Relaxed surfaces of Pt2PbTe (P-6m2)

Miller indices refer to the conventional cell with roughly a = 4.3 Å, c = 5.5 Å. A slab's termination, or an adsorbate's site, needn't be the most stable one. Unless it was free, the lattice is the bulk crystal's, which may come from another functional.

A (0001) slab (4 Pb, 8 Pt and 4 Te atoms), relaxed in RPBE with the first 10 atoms held:
16
Lattice="4.3784 0 0 0 7.5836 0 0 0 24.2076" pbc="T T F"
Pb 2.189 1.263 5.998
Pb 0 5.055 5.998
Pt 0 0.004 7.384
Pt 2.189 3.795 7.384
Te 0 2.528 8.761
Te 2.189 6.32 8.761
Pt 0 0 10.146
Pt 2.189 3.792 10.146
Pb 2.189 1.264 11.562
Pb 0 5.056 11.562
Pt 0 0.004 12.951
Pt 2.189 3.796 12.951
Pt 0 2.53 14.254
Pt 2.189 6.322 14.254
Te 2.189 1.265 15.143
Te 0 5.057 15.143

A (0001) slab (4 Pb, 8 Pt and 4 Te atoms), relaxed in RPBE with the first 10 atoms held:
16
Lattice="4.3784 0 0 0 7.5836 0 0 0 24.2076" pbc="T T F"
Te 2.189 1.26 6.554
Te 0 5.052 6.554
Pt 0 2.525 7.438
Pt 2.189 6.317 7.438
Pt 0 0 8.73
Pt 2.189 3.792 8.73
Pb 2.189 1.264 10.146
Pb 0 5.056 10.146
Pt 0 0 11.562
Pt 2.189 3.792 11.562
Te 0 2.552 13.139
Te 2.189 6.344 13.139
Pt 0 0.023 14.33
Pt 2.189 3.815 14.33
Pb 2.189 1.284 15.798
Pb 0 5.076 15.798
